Relaxed structures: Ca3Ba on amorphous HfSiO4

The learned potential PET-MAD made the oxide and the electrode by melting and quenching. DFT then relaxed the atoms toward forces of 0.1 eV/Å.

A periodic stack of oxide and electrode (Ba6Ca19Hf19O76Si19), relaxed in r2SCAN:
139
Lattice="10.5 0 0 0 10.5 0 0 0 26.0606" pbc="T T T"
Si 10.142 1.705 0.331
O 7.346 7.414 0.4
O 1.094 1.015 0.631
O 6.528 2.691 0.82
O 1.962 9.098 0.992
O 6.081 9.785 0.997
O 3.824 7.029 1.377
Si 7.167 8.654 1.409
Hf 0.06 8.261 1.48
O 9.162 1.581 1.592
O 0.523 6.313 1.65
O 8.669 9.288 1.606
Hf 5.743 1.109 1.827
O 3.776 1.234 2.086
O 8.795 4.727 2.089
O 5.837 5.467 2.135
O 3.378 4.497 2.281
Si 4.255 5.852 2.346
Hf 2.061 0.178 2.418
Hf 6.975 3.98 2.429
Si 9.976 5.633 2.668
O 6.834 8.07 2.916
O 0.3 9.805 2.925
Hf 9.018 0.328 3.176
O 5.513 2.761 3.24
O 9.331 7.127 3.153
O 7.015 0.696 3.294
Hf 3.333 2.909 3.394
O 3.255 9.438 3.626
O 4.136 6.308 3.935
Si 8.066 7.846 3.94
O 0.128 4.95 4.005
O 1.947 1.124 4.385
O 7.358 4.14 4.517
O 9.539 1.572 4.634
O 8.61 9.214 4.573
Hf 0.611 2.785 4.863
Si 3.042 8.769 5.035
O 7.647 6.801 5.091
O 1.758 7.77 5.123
Ca 6.473 1.894 5.18
O 4.143 1.872 5.467
Hf 1.328 5.782 5.486
Si 4.387 6.386 5.511
Si 7.22 5.333 5.577
Si 2.775 1.065 5.805
O 4.341 8.011 5.801
O 5.657 5.519 6.04
O 2.842 9.966 6.223
O 3.169 5.747 6.369
O 0.217 4.123 6.495
Ba 10.227 9.196 6.633
O 1.752 1.955 6.699
O 10.357 6.543 6.764
O 8.117 5 6.909
Ca 3.757 3.657 7.071
Si 9.719 5.152 7.308
Ca 4.234 8.973 8.125
Ca 0.678 2.655 8.673
O 9.736 4.7 8.843
Ca 7.399 4.303 9.189
Ca 4.587 1.703 10.185
Ca 7.625 8.85 10.36
Ca 1.095 9.605 10.631
Ca 10.462 5.824 10.732
Ba 4.063 5.589 11.066
Ca 7.951 1.86 12.182
Ca 1.475 2.396 12.568
Ba 4.382 9.363 12.821
Ba 7.72 5.83 13.687
Ca 9.742 9.391 13.85
Ca 1.421 6.004 14.449
Ca 4.705 3.004 14.814
Ca 9.738 2.501 15.52
Ca 2.188 10.298 15.961
Ca 6.59 10.032 16.137
Ca 4.782 6.798 16.198
O 6.537 7.901 17.071
Ca 9.281 0.344 18.433
Ba 7.825 4.712 18.509
Si 6.739 8.188 18.633
Ba 2.092 3.234 18.766
O 7.008 9.801 18.78
O 8.097 7.461 19.274
O 5.489 7.599 19.475
O 10.221 9.151 19.725
O 2.45 5.925 19.853
O 4.601 0.551 19.985
O 10.311 6.446 19.984
Si 9.435 7.792 20.147
Hf 4.415 6.101 20.176
O 5.496 4.402 20.3
Hf 6.504 0.282 20.54
Si 1.123 5.861 20.818
O 0.307 1.608 21.042
O 0.88 4.269 21.003
O 2.221 10.176 20.984
Si 3.459 0.705 21.12
O 2.901 2.236 21.123
O 7.926 4.154 21.163
Hf 8.897 2.32 21.274
O 6.654 2.085 21.485
Si 6.382 3.724 21.495
Hf 0.304 10.123 21.492
O 9.138 8.195 21.73
O 6.766 9.253 21.726
O 4.323 6.34 22.054
O 1.251 6.731 22.148
Hf 1.465 2.916 22.454
O 4.249 0.469 22.562
O 9.159 0.619 22.578
Si 7.773 8.431 22.676
O 5.74 4.018 22.953
O 9.984 3.266 23.203
O 7.389 6.969 23.195
O 0.703 9.265 23.275
O 2.686 4.098 23.351
O 2.06 1.283 23.799
Hf 4.055 5.423 23.769
Si 3.654 0.857 24.027
O 8.078 9.329 24.012
Si 8.549 0.386 24.055
Hf 0.874 7.223 24.068
O 7.426 1.473 24.355
Si 9.588 4.149 24.548
O 10.238 5.613 24.546
O 5.068 7.274 24.669
O 4.586 1.918 24.787
Hf 6.25 3.012 24.82
O 7.954 4.389 24.764
O 2.599 6.446 24.787
Hf 6.811 6.314 24.964
O 3.448 10.039 24.984
Hf 1.305 10.002 25.076
O 9.739 0.595 25.175
O 5.393 4.838 25.279
O 10.425 8.353 25.6
Hf 3.491 8.024 25.728
O 10.128 3.192 25.777

A periodic stack of oxide and electrode (Ba6Ca19Hf19O76Si19), relaxed in r2SCAN:
139
Lattice="10.5 0 0 0 10.5 0 0 0 26.0649" pbc="T T T"
O 3.656 5.066 0.134
O 2.218 10.279 0.096
O 1.17 4.138 0.247
O 4.851 0.468 0.324
O 8.675 0.68 0.345
O 1.586 7.354 0.309
O 3.25 2.419 0.698
Si 2.668 3.978 0.765
O 7.191 8.516 0.874
Hf 5.384 9.092 1.055
Hf 1.017 9.163 1.115
Hf 8.367 7.077 1.446
O 9.569 2.889 1.464
Si 9.388 1.298 1.65
O 9.343 5.27 1.802
Hf 4.768 1.783 1.942
O 0.269 0.513 1.989
O 5.784 3.44 2.05
O 6.788 6.02 2.206
O 2.815 4.182 2.385
O 6.071 0.194 2.48
O 9.693 8.322 2.511
O 4.452 8.211 2.559
O 8.426 1.242 2.981
Si 6.347 4.667 2.962
O 2.183 9.353 3.07
Hf 9.602 4.008 3.311
O 3.501 1.409 3.381
Si 7.185 0.394 3.644
O 0.876 2.736 3.692
Si 1.872 4.093 3.661
O 0.736 5.226 3.708
Hf 1.511 0.691 3.849
O 7.636 4.05 3.753
Si 3.507 8.617 3.803
Si 9.431 8.905 4.025
O 5.243 4.935 4.154
O 7.883 9.513 4.184
O 10.439 10.04 4.556
O 2.98 7.379 4.727
O 6.444 1.215 4.813
O 4.265 9.644 4.789
O 2.829 3.993 4.962
O 9.388 7.688 5.09
Si 4.348 4.424 5.394
Hf 4.313 0.989 5.497
O 9.525 4.283 5.492
O 2.223 1.059 5.631
Ca 7.467 3.064 5.914
Hf 10.088 6.113 6.043
O 5.006 3.129 6.116
Si 2.94 6.867 6.295
O 4.121 5.674 6.413
O 1.485 6.152 6.522
Ba 0.933 2.829 6.947
Ca 8.655 9.642 6.901
O 4.211 0.793 7.426
O 3.368 7.899 7.422
Ba 5.606 6.933 8.474
Ca 3.095 9.788 8.547
Ca 5.226 2.297 8.612
Si 6.518 10.009 8.917
Ca 8.659 1.369 9.962
Ba 9.591 6.277 10.006
Ca 2.063 3.07 10.772
Ba 5.646 9.659 11.967
Ca 6.21 3.964 12.145
Ca 0.932 10.194 12.595
Ca 2.647 6.487 12.651
Ca 9.848 3.591 13.595
Ca 3.248 2.495 14.056
Ca 9.12 7.48 14.24
Ca 7.194 1.021 15.15
Ca 5.546 6.08 15.237
Ca 3.617 9.432 15.688
Ca 1.563 5.588 16.088
Ca 0.445 1.157 16.465
Ca 4.426 3.129 17.191
Ca 8.18 4.237 17.227
Ba 8.067 8.07 18.412
O 0.026 1.306 18.901
O 0.209 9.105 19.036
O 9.823 3.933 19.316
O 4.318 3.192 19.501
O 7.685 5.429 19.492
Ba 6.361 1.265 19.73
O 9.953 6.534 19.708
Si 10.114 10.416 19.754
Si 0.111 2.622 19.916
Hf 5.725 4.794 19.903
O 8.495 10.384 19.93
O 1.706 2.888 20.083
Si 9.154 5.214 20.147
Si 3.235 2.643 20.589
O 4.351 6.046 20.596
Hf 0.343 7.962 20.8
O 3.519 1.041 20.861
O 9.791 2.179 21.217
O 2.347 8.55 21.226
O 6.63 3.813 21.339
O 0.255 10.375 21.299
O 7.115 8.142 21.405
O 1.217 5.963 21.72
O 9.292 4.986 21.79
O 3.572 3.504 21.899
Hf 3.123 6.756 21.943
Hf 8.585 9.465 21.91
O 6.816 0.409 22.008
Hf 3.273 10.054 22.159
O 4.584 8.277 22.45
Si 0.292 4.929 22.599
O 0.871 3.451 22.696
Si 6.175 7.926 22.711
O 9.907 8.044 22.74
Hf 0.28 1.54 22.884
Hf 6.978 4.546 23.214
O 6.379 6.428 23.256
O 2.016 0.486 23.373
Si 6.297 0.193 23.501
Si 3.813 3.857 23.474
O 3.456 5.472 23.544
O 9.282 0.173 23.565
O 4.662 0.333 23.632
O 2.092 7.636 23.798
O 6.719 9.098 23.77
O 5.367 3.705 23.868
O 0.109 5.471 24.11
O 2.949 2.845 24.338
O 7.1 1.18 24.511
O 9.828 2.246 24.638
Hf 0.14 7.572 24.563
O 8.13 4.199 24.731
Si 8.702 1.067 24.839
Hf 3.302 1.038 25.157
Hf 3.187 6.779 25.319
O 4.545 8.081 25.654
O 10.224 9.089 25.732
O 9.208 6.57 25.783
Hf 9.728 4.477 25.914

A periodic stack of oxide and electrode (Ba6Ca19Hf19O76Si19), relaxed in r2SCAN:
139
Lattice="10.5 0 0 0 10.5 0 0 0 25.6158" pbc="T T T"
O 5.628 9.894 0.201
O 3.195 5.686 0.317
Hf 1.062 2.354 0.456
Hf 10.325 6.754 0.869
Si 2.191 9.365 0.978
O 8.138 10.263 1.036
O 9.659 2.281 1.099
O 1.396 8.01 1.143
O 5.317 7.486 1.275
Si 5.124 9.089 1.52
O 8.76 7.589 1.638
O 1.26 0.094 1.682
O 3.571 9.342 1.836
Hf 4.194 6.066 1.895
O 2.198 2.863 2.018
O 7.471 3.169 1.998
O 4.788 4.009 2.097
O 0.391 5.424 2.301
Si 3.606 2.868 2.747
Hf 8.142 9.101 2.729
O 6.07 9.517 2.749
O 4.408 1.499 2.824
Si 6.296 3.885 2.832
O 6.595 5.49 3.067
Hf 8.856 2.085 3.207
Si 0.755 10.453 3.284
O 3.274 6.729 3.503
O 10.044 9.39 3.508
O 7.777 0.559 3.715
O 0.193 1.4 3.75
Si 0.154 5.478 3.868
O 3.397 3.723 4.112
Hf 5.672 0.756 4.224
O 6.142 3.017 4.164
O 9.095 5.585 4.204
O 2.037 10.027 4.159
Si 7.559 6.107 4.306
O 7.696 7.719 4.324
O 0.84 6.822 4.584
O 0.853 4.237 4.703
O 8.686 2.966 4.923
Si 2.457 6.862 4.883
O 4.657 9.668 4.909
Si 2.39 4.07 5.311
Si 3.121 9.727 5.327
O 6.936 5.414 5.622
O 2.831 5.569 5.82
O 2.769 8.156 5.797
Ca 9.63 8.227 5.753
Ca 0.024 2.237 6.11
O 6.258 1.35 6.189
Hf 6.978 3.363 6.173
O 2.348 2.886 6.379
O 2.863 0.12 6.648
Hf 4.168 1.804 6.756
O 5.109 3.605 7.005
Ba 5.284 6.628 7.312
Ca 7.546 0.582 8.02
Ca 1.865 9.405 8.275
Ca 8.944 4.854 8.947
Ca 5.119 3.369 9.396
Ca 9.179 8.574 10.146
Ba 0.956 2.173 10.343
Ca 2.316 6.308 10.602
Ba 4.828 9.974 11.07
Ba 6.497 6.049 11.71
Ca 7.805 1.952 12.038
Ca 1.147 9.34 12.881
Ca 3.469 3.387 13.124
Ca 10.271 5.52 13.424
Ca 3.944 7.074 14.332
Ca 7.884 9.1 14.285
Ca 10.451 1.708 14.952
Ca 6.66 3.77 15.153
Ca 4.052 0.385 15.326
Ca 1.011 8.119 16.526
Ca 2.192 4.449 16.608
O 1.493 6.167 17.806
Ba 5.659 6.391 18.426
O 0.456 8.245 18.884
Ba 7.465 2.273 19.178
Si 0.778 6.615 19.165
O 9.853 5.911 19.439
O 3.551 0.268 19.517
O 6.295 9.926 19.536
O 8.881 9.772 19.666
O 0.943 0.073 19.897
O 2.184 2.531 20.009
O 4.384 8.237 20.027
Si 10.427 9.314 20.022
Si 4.728 9.806 20.097
O 6.793 4.768 20.179
O 7.515 7.455 20.174
Si 2.258 0.946 20.284
Si 7.546 9.056 20.277
O 4.038 5.438 20.363
O 1.746 6.515 20.495
Hf 8.569 5.537 20.891
O 8.942 3.536 21.003
Hf 2.37 4.307 20.958
O 10.295 8.527 21.423
O 5.864 2.365 21.462
Hf 5.279 4.257 21.626
Hf 3.817 7.119 21.641
O 4.814 10.288 21.632
O 8.153 1.21 21.672
O 0.09 1.706 21.905
O 7.23 9.307 21.883
O 2.397 0.779 21.993
Si 9.149 2.39 22.111
O 10.407 5.418 22.134
O 2.425 8.507 22.318
O 5.498 6.199 22.353
Hf 6.401 0.779 22.484
Hf 0.789 7.166 22.517
O 1.952 3.3 22.742
Si 1.366 1.795 22.849
O 2.58 5.856 22.778
O 8.169 6.261 22.833
Hf 6.778 7.675 23.041
O 4.817 8.358 23.275
Hf 3.503 9.851 23.359
O 9.032 2.901 23.656
O 4.655 3.856 23.657
O 4.67 1.121 23.765
Hf 9.493 5.113 24.122
O 7.393 0.746 24.343
O 1.12 1.309 24.341
Hf 2.708 4.58 24.365
O 0.228 6.976 24.407
Si 4.653 2.505 24.63
O 7.499 8.583 24.611
O 0.833 4.106 25.064
O 2.61 9.717 25.086
O 7.89 4.54 25.188
O 3.187 2.744 25.289
Si 7.213 9.976 25.372
Hf 7.896 2.674 25.517
O 5.902 2.536 25.604

A periodic stack of oxide and electrode (Ba6Ca19Hf19O76Si19), relaxed in r2SCAN:
139
Lattice="10.5 0 0 0 10.5 0 0 0 25.3951" pbc="T T T"
O 3.38 3.225 0.042
O 9.002 1.979 0.14
Si 0.069 1.734 0.36
O 0.367 0.144 0.524
O 6.33 2.174 0.528
O 9.267 6.348 0.463
O 3.321 10.159 0.539
Hf 4.476 1.587 0.581
Si 7.795 2.5 1.09
O 1.443 4.915 1.112
O 7.997 4.071 1.282
Hf 0.478 6.607 1.268
O 6.574 7.118 1.435
O 9.431 8.689 1.408
O 0.58 2.393 1.767
O 1.441 8.658 1.796
Si 0.09 9.713 1.822
Si 2.993 9.319 1.927
O 3.692 5.331 1.981
Hf 8.11 5.783 2.226
O 4.071 8.173 2.156
O 3.776 2.035 2.312
O 5.843 10.372 2.263
Hf 2.373 3.395 2.362
O 7.991 1.584 2.478
O 10.036 6.097 2.974
O 10.451 0.022 3.195
Hf 5.802 8.349 3.174
O 2.851 10.236 3.248
Si 6.77 0.781 3.266
Si 3.679 5.726 3.563
O 7.441 4.635 3.746
O 7.656 7.326 3.744
Hf 10.461 2.038 3.79
O 0.814 3.974 3.902
O 3.433 4.174 4.105
O 2.307 6.477 4.116
O 4.968 6.562 4.062
O 7.324 9.958 4.143
O 6.194 1.809 4.337
O 4.795 9.242 4.718
Si 3.494 10.226 4.745
Hf 0.606 5.72 4.922
O 9.129 3.063 5.133
Si 8.512 7.313 5.125
O 10.062 7.839 5.068
Si 7.994 4.231 5.176
O 3.753 1.19 5.384
Hf 2.374 2.945 5.422
O 0.855 1.409 5.483
O 8.809 5.728 5.619
O 2.452 9.475 5.767
Si 7.599 9.949 5.78
O 9.099 0.032 5.912
Hf 0.444 9.599 5.855
O 7.648 8.311 6.114
Hf 5.483 2.228 6.198
O 6.904 3.832 6.328
O 1.36 4.519 6.337
Ba 4.109 7.371 6.49
O 6.568 0.302 6.667
O 3.952 3.401 6.661
Ca 9.64 1.894 7.166
Ca 2.358 10.319 8.531
Ca 6.928 4.173 8.748
Ba 2.472 4.332 8.737
Ca 6.467 0.418 9.009
Ca 9.756 8.464 9.125
Ba 5.446 7.475 10.811
Ca 10.217 1.712 10.874
Ca 3.598 1.294 11.594
Ca 9.305 5.576 11.976
Ca 1.547 8.777 12.207
Ca 6.804 2.539 12.685
Ca 8.336 9.503 12.941
Ba 3.088 5.004 13.358
Ca 4.818 8.812 14.445
Ca 10.184 2.713 14.685
Ca 3.45 1.621 15.39
Ca 6.742 5.223 15.367
Ba 0.244 7.155 15.762
Ca 7.212 1.025 16.525
Ca 3.208 4.451 18.234
Ca 0.583 1.93 18.313
O 10.314 8.013 18.296
Ba 3.755 8.826 18.446
Ca 8.746 4.663 18.848
O 8.335 9.706 18.835
O 6.59 1.038 18.976
Si 0.954 6.885 19.041
O 4.617 2.878 19.228
Si 9.833 9.239 19.254
O 0.438 10.419 19.383
Si 6.009 2.34 19.822
O 1.949 2.918 19.798
Si 7.162 10.234 19.833
O 5.965 9.103 19.938
O 1.809 7.953 20.023
O 7.177 3.427 20.124
O 10.268 6.157 20.093
O 2.983 0.064 20.574
O 3.016 5.097 20.681
Hf 3.408 1.973 20.778
O 9.878 8.748 20.822
Hf 0.942 4.429 20.86
O 4.714 7.107 21.116
Hf 1.335 9.617 21.184
O 7.627 0.108 21.302
O 5.463 1.768 21.277
Si 5.93 8.175 21.338
O 7.381 7.544 21.469
Si 4.102 5.698 21.7
Hf 9.312 7.007 21.863
O 8.648 5.131 22.008
O 0.193 3.134 22.116
Hf 7.137 3.958 22.098
O 5.314 4.729 22.085
O 0.826 6.245 22.372
O 0.858 0.544 22.487
O 2.67 2.448 22.538
O 5.412 9.199 22.508
Si 1.116 2.082 22.923
O 2.335 8.523 22.902
Hf 6.698 0.593 23.047
O 3.295 6.015 23.148
O 7.373 2.421 23.212
Si 1.908 6.96 23.301
O 9.787 8.051 23.503
O 4.833 0.655 24.041
Hf 3.962 9.377 23.994
O 7.126 7.107 24.296
O 7.651 9.999 24.347
O 0.916 2.281 24.517
O 1.812 6.85 24.919
Hf 8.547 8.344 24.925
O 4.758 7.967 24.977
O 5.225 5.434 25.176
Si 5.917 6.862 25.314
Hf 3.274 5.154 25.372

A periodic stack of oxide and electrode (Ba6Ca19Hf19O76Si19), relaxed in r2SCAN:
139
Lattice="10.5 0 0 0 10.5 0 0 0 26.2883" pbc="T T T"
O 1.534 5.937 0.016
O 1.65 9.581 0.186
Hf 8.271 6.55 0.336
O 10.028 2.834 0.544
O 7.125 4.914 0.519
O 4.405 8.184 0.457
Si 6.045 3.836 0.974
O 4.561 4.528 1.217
O 9.287 10.46 1.331
Si 1.77 9.551 1.831
O 5.995 9.876 1.783
O 9.468 5.971 2.023
O 3.162 6.317 2.024
O 7.589 7.687 2.024
Si 4.731 8.871 1.956
Hf 10.121 1.736 2.126
Hf 1.006 5.971 2.083
O 1.235 0.553 2.338
O 2.027 4.134 2.267
O 0.978 8.199 2.333
O 3.329 9.614 2.262
O 6.494 3.236 2.402
Si 3.497 4.758 2.462
Hf 7.754 9.687 2.635
O 8.328 1.526 3.063
O 5.017 7.831 3.153
Si 7.509 2.837 3.592
Hf 8.26 6.566 3.665
O 0.323 2.469 3.946
O 4.162 4.441 3.881
O 9.037 8.516 3.914
O 8.425 4.138 4.046
O 1.281 6.271 4.105
O 3.707 1.506 4.293
O 1.556 9.668 4.389
Hf 1.806 1.079 4.469
Hf 0.449 8.089 4.543
Hf 0.196 4.497 4.655
O 6.639 2.39 4.89
O 6.702 6.399 4.936
Hf 5.325 0.839 5.083
Hf 5.058 7.548 5.103
O 9.588 6.294 5.201
O 4.235 9.478 5.317
Si 3.598 4.591 5.449
O 2.065 4.014 5.547
O 3.748 6.216 5.65
Ca 6.88 4.371 6.132
O 1.333 0.803 6.417
O 4.626 3.852 6.454
O 0.453 8.607 6.562
Si 4.226 9.559 6.981
O 4.974 0.528 7.089
O 5.144 8.235 7.227
Si 1.127 9.929 7.433
Ca 9.712 6.877 7.535
O 2.76 9.474 7.636
Ba 0.711 2.873 7.869
Ba 4.753 2.708 8.788
Ca 5.927 7.259 9.037
Ca 8.792 10.409 9.146
Ca 1.778 5.965 10.655
Ca 1.692 10.001 10.944
Ba 8.412 3.632 10.971
Ca 8.886 7.596 11.5
Ca 5.659 10.362 11.718
Ba 5.078 6.577 12.906
Ca 8.937 0.263 13.618
Ba 1.57 3.039 14.052
Ca 1.217 7.489 14.216
Ca 5.663 2.85 14.31
Ca 8.534 5.331 14.583
Ca 4.387 10.036 15.404
Ca 7.811 8.438 16.489
Ca 4.265 6.32 16.957
Ca 1.004 9.907 16.974
Ba 8.358 2.434 17.317
Ca 10.494 5.866 17.774
Ca 2.848 2.586 17.914
O 8.873 7.584 18.423
Hf 7.089 6.199 18.886
O 8.65 4.72 19.033
O 5.171 5.681 19.123
O 0.139 9.532 19.101
Ca 5.048 9.818 19.174
Si 9.681 8.322 19.63
O 2.015 1.615 19.947
O 9.456 2.385 19.997
Hf 0.199 0.84 20.069
O 0.094 7.125 20.23
O 3.861 3.306 20.376
Si 9.161 3.943 20.386
O 7.26 7.014 20.634
Hf 4.073 5.264 20.737
O 2.286 5.982 20.849
O 8.772 9.066 20.756
O 0.029 4.633 20.919
Si 3.168 1.991 21.037
O 4.239 0.771 21.095
O 6.179 9.428 21.14
Si 0.736 6.063 21.296
Si 7.41 8.408 21.41
O 7.987 4.004 21.486
O 0.514 0.215 21.902
O 6.997 1.674 22.182
O 5.178 6.088 22.172
Hf 5.584 0.377 22.533
O 2.492 2.237 22.486
Si 7.432 3.131 22.751
O 0.522 6.45 22.824
O 3.613 4.421 22.965
O 7.575 8.262 23.002
O 6.221 3.998 23.387
Si 0.915 10.407 23.437
Si 5.059 5.109 23.454
Si 2.615 3.332 23.679
O 2.519 10.259 23.668
O 4.975 1.548 23.938
O 8.573 2.973 23.868
O 1.155 3.892 23.999
O 0.274 8.984 24
O 5.442 9.365 24.105
Si 6.954 8.745 24.443
O 0.184 0.896 24.54
Hf 0.618 7.015 24.731
O 2.669 7.571 24.812
O 4.818 5.641 24.929
Hf 10.005 3.577 25.011
O 7.943 9.931 24.968
O 3.256 2.946 25.119
Hf 3.425 9.492 25.236
O 9.578 5.496 25.259
Si 4.522 1.94 25.424
O 6.987 7.51 25.447
Hf 9.775 9.914 25.69
O 9.777 7.917 26.043
O 4.02 0.627 26.18
O 5.745 2.667 26.199
Hf 3.546 6.393 26.243

A periodic stack of oxide and electrode (Ba6Ca19Hf19O76Si19), relaxed in r2SCAN:
139
Lattice="10.5 0 0 0 10.5 0 0 0 25.1692" pbc="T T T"
O 3.223 6.009 0.07
O 5.069 3.941 0.229
O 7.125 5.526 0.217
Si 6.36 6.971 0.215
Si 6.693 3.96 0.348
Si 3.519 4.419 0.266
Si 2.751 10.174 0.325
O 3.104 8.608 0.412
O 7.281 8.195 0.674
O 10.469 6.282 0.803
Si 10.135 0.065 0.899
O 6.59 0.456 0.928
O 1.315 0.088 1.061
O 3.844 0.57 1.108
Si 3.567 7.212 1.123
O 5.162 7.036 1.325
O 9.874 1.43 1.725
O 7.36 3.397 1.684
O 2.924 4.072 1.734
O 9.442 9.383 1.689
Si 5.26 0.644 1.932
O 0.214 3.579 2.339
Hf 7.54 9.378 2.279
O 2.827 7.057 2.523
Hf 0.096 5.573 2.665
O 5.244 1.981 2.807
Hf 1.123 1.603 2.941
Hf 8.799 2.866 2.862
O 5.479 9.847 2.914
Si 2.938 4.228 3.334
O 7.965 0.749 3.424
O 8.959 4.803 3.666
O 10.376 7.17 3.843
O 2.61 2.698 3.859
O 1.769 5.2 3.912
O 7.475 8.354 3.935
O 1.242 10.462 3.864
O 4.381 4.499 4.003
O 10.288 2.104 4.431
Hf 2.96 7.111 4.551
Hf 4.593 2.285 4.689
O 7.691 2.875 4.726
O 4.91 7.336 4.79
O 3.655 0.568 4.886
Si 7.575 1.244 4.91
Hf 4.997 9.403 5.065
O 6.093 0.865 5.389
Si 10.379 7.299 5.442
Si 7.605 7.884 5.474
O 7.306 6.27 5.581
Hf 2.128 9.928 5.586
Hf 8.559 4.582 5.709
O 1.322 7.977 5.805
Hf 5.307 5.408 5.876
Si 10.098 1.708 6.021
O 9.129 8.188 5.994
O 8.67 0.828 6.072
O 10.206 5.822 6.128
O 3.272 5.94 6.229
O 4.849 3.428 6.307
O 6.624 8.812 6.367
O 0.815 0.838 6.608
O 9.825 3.167 6.737
O 3.748 9.35 6.697
Ca 1.568 4.688 6.974
Ca 7.502 10.207 8.028
Ca 5.362 3.358 8.52
Ba 3.893 7.568 8.512
Ca 9.02 3.513 9.094
Ba 1.403 0.709 9.266
Ca 9.702 7.367 9.77
Ca 2.406 4.336 10.957
Ca 4.726 0.465 11.393
Ba 8.671 0.64 12.143
Ba 6.066 7.107 12.246
Ca 1.785 8.384 12.335
Ca 9.577 4.871 12.606
Ca 1.774 1.691 13.921
Ca 5.605 3.184 13.851
Ca 2.719 5.674 14.558
Ba 9.327 8.189 15.621
Ca 4.331 9.618 15.602
Ca 10.243 4.259 16.024
Ca 5.856 6.066 16.618
Ba 7.542 1.84 17.33
Ca 3.231 3.136 17.479
Si 8.394 5.68 17.878
O 9.195 4.18 18.126
Ca 2.247 6.789 18.215
O 9.349 6.852 18.643
O 6.983 5.463 18.788
O 10.003 1.608 18.912
Ca 1.397 10.489 19.203
O 2.01 2.184 19.31
Ca 5.6 8.903 19.308
Hf 0.176 3.647 19.412
O 3.95 3.827 19.758
O 7.783 0.635 19.95
O 6.276 2.722 19.95
Hf 5.725 4.742 20.2
Si 9.9 6.779 20.169
O 0.944 7.392 20.243
Si 9.275 1.216 20.298
Si 2.878 2.89 20.494
O 9.949 5.226 20.59
O 5.397 0.2 20.821
Si 6.529 1.362 20.755
O 9.244 2.671 21.046
O 8.998 7.824 21.042
O 10.124 0.137 21.116
O 1.677 3.843 21.104
O 4.675 5.888 21.611
O 6.47 7.822 21.578
O 2.014 9.841 21.559
O 3.409 1.905 21.653
O 7.074 4.737 21.719
Hf 1.962 7.759 21.946
Hf 3.877 0.046 22.239
O 7.119 1.72 22.257
Si 7.961 8.109 22.265
Si 5.181 7.185 22.397
O 3.946 8.292 22.357
Hf 8.268 3.595 22.584
Hf 0.521 0.08 22.924
O 1.402 6.057 22.941
O 7.857 9.609 22.863
Hf 1.203 3.885 23.045
O 0.542 2.035 23.079
O 0.549 8.425 23.289
O 8.432 7.107 23.438
O 9.824 4.591 23.526
O 5.27 0.154 23.661
O 2.491 0.072 23.942
O 5.641 7.101 23.934
Hf 7.083 0.558 23.999
Hf 10.237 6.609 24.075
O 7.324 2.98 24.342
O 2.661 3.656 24.321
O 9.649 0.188 24.536
